Relaxed surfaces of CsSnBi (C2221)

Miller indices refer to the conventional cell with roughly a = 10.3 Å, b = 10.2 Å, c = 10.2 Å. A slab's termination, or an adsorbate's site, needn't be the most stable one. Unless it was free, the lattice is the bulk crystal's, which may come from another functional.

A (110) slab (8 Bi, 8 Cs and 8 Sn atoms), relaxed in r2SCAN:
24
Lattice="7.1906 0 0 0 10.1084 0 0 0 30.0947" pbc="T T F"
Sn 1.714 6.115 8.348
Cs 5.265 7.389 9.548
Cs 1.615 0.113 9.672
Bi 0.103 4.049 9.763
Sn 3.128 4.011 9.785
Bi 1.653 6.131 11.379
Bi 5.171 1.065 11.577
Sn 3.685 9.036 13.132
Bi 6.716 9.031 13.152
Cs 1.563 2.558 13.309
Cs 5.178 5.037 13.353
Sn 5.136 1.056 14.595
Sn 1.562 6.11 15.5
Cs 1.52 10.091 16.742
Cs 5.136 7.612 16.786
Bi 7.173 3.977 16.943
Sn 3.014 3.981 16.963
Bi 1.528 6.119 18.518
Bi 5.046 1.077 18.716
Sn 3.571 9.065 20.31
Bi 6.595 9.103 20.332
Cs 5.083 5.167 20.423
Cs 1.434 2.335 20.547
Sn 4.985 1.061 21.747

A (110) slab (8 Bi, 8 Cs and 8 Sn atoms), relaxed in r2SCAN:
24
Lattice="7.1906 0 0 0 10.1084 0 0 0 30.2783" pbc="T T F"
Bi 5.31 1.051 8.348
Cs 1.7 2.34 9.666
Cs 5.206 5.245 9.76
Sn 3.843 9.122 9.941
Bi 6.871 9.08 9.89
Sn 5.347 1.143 11.369
Sn 1.581 6.033 11.722
Bi 0.027 3.91 13.221
Sn 3.073 3.953 13.226
Cs 5.217 7.621 13.414
Cs 1.682 10.098 13.436
Bi 1.584 6.112 14.723
Bi 5.213 1.058 15.555
Cs 5.115 5.044 16.842
Cs 1.581 2.567 16.864
Sn 3.724 9.008 17.053
Bi 6.77 8.964 17.057
Sn 5.216 0.979 18.556
Sn 1.45 6.197 18.91
Sn 2.955 4.068 20.338
Bi 7.117 4.026 20.388
Cs 1.591 0.191 20.518
Cs 5.097 7.394 20.613
Bi 1.487 6.105 21.931

A (010) slab (12 Bi, 12 Cs and 12 Sn atoms), relaxed in r2SCAN:
36
Lattice="10.1084 0 0 0 10.2383 0 0 0 31.5253" pbc="T T F"
Cs 7.581 0 8.25
Bi 0.954 1.324 9.681
Sn 8.955 3.453 9.704
Sn 6.207 6.785 9.704
Bi 4.1 8.914 9.681
Cs 4.839 2.856 10.672
Cs 0.215 7.383 10.672
Sn 0.96 3.491 11.746
Sn 4.094 6.748 11.746
Bi 8.95 1.345 11.881
Bi 6.212 8.893 11.881
Cs 7.581 5.119 13.229
Cs 2.527 0 13.256
Sn 6.105 1.554 14.719
Bi 3.979 3.698 14.676
Bi 1.075 6.541 14.676
Sn 9.058 8.684 14.719
Cs 0 2.511 15.763
Cs 5.054 7.727 15.763
Sn 4.004 1.554 16.806
Bi 6.13 3.698 16.849
Bi 9.033 6.541 16.849
Sn 1.051 8.684 16.806
Cs 7.581 0 18.269
Cs 2.527 5.119 18.296
Bi 1.158 1.345 19.645
Bi 3.896 8.893 19.645
Sn 9.148 3.491 19.78
Sn 6.014 6.748 19.78
Cs 5.269 2.856 20.853
Cs 9.893 7.383 20.853
Bi 9.155 1.324 21.845
Sn 1.153 3.453 21.821
Sn 3.901 6.785 21.821
Bi 6.008 8.914 21.845
Cs 2.527 0 23.276

A (100) slab (8 Bi, 8 Cs and 8 Sn atoms), relaxed in r2SCAN:
24
Lattice="10.0992 0 0 0 10.1084 0 0 0 26.6183" pbc="T T F"
Cs 7.576 7.548 8.194
Bi 8.864 0.932 9.661
Bi 0.944 8.907 9.66
Sn 6.226 4.174 9.754
Sn 4.178 6.265 9.761
Cs 4.755 0.281 10.708
Cs 0.266 4.767 10.766
Sn 0.85 0.878 11.814
Sn 8.883 8.883 11.778
Bi 4.122 4.149 11.874
Bi 6.315 6.305 11.903
Cs 7.57 2.538 13.31
Cs 2.529 7.592 13.308
Bi 3.784 1.251 14.715
Bi 5.977 9.203 14.744
Sn 1.216 3.828 14.84
Sn 9.249 5.932 14.805
Cs 5.345 5.336 15.911
Cs 9.833 9.821 15.852
Sn 5.921 1.211 16.857
Sn 3.873 9.229 16.864
Bi 9.155 3.853 16.958
Bi 1.235 5.987 16.958
Cs 2.524 2.493 18.424

A (111) slab (8 Bi, 8 Cs and 8 Sn atoms), relaxed in r2SCAN with the first 6 atoms held:
24
Lattice="7.1906 0 0 0.0984 12.4046 0 0 0 27.0738" pbc="T T F"
Cs 5.32 3.052 12.6
Cs 1.772 9.255 12.598
Sn 5.36 7.208 12.941
Bi 1.703 0.965 13.025
Cs 1.742 5.122 14.049
Cs 5.35 11.303 14.078
Cs 5.266 3.092 8.546
Cs 1.815 9.232 8.511
Bi 0.139 0.102 10.496
Sn 3.162 0.12 10.501
Sn 1.697 2.677 10.525
Sn 3.895 6.347 10.501
Bi 6.921 6.312 10.487
Bi 5.387 8.965 10.462
Sn 3.708 2.121 16.159
Bi 6.768 2.114 16.279
Bi 5.206 4.77 16.257
Bi 0.11 8.321 16.304
Sn 3.165 8.315 16.279
Sn 1.696 10.916 16.314
Cs 1.534 5.026 18.503
Cs 5.309 11.269 18.471
Sn 5.08 2.939 18.618
Bi 1.697 9.166 18.737
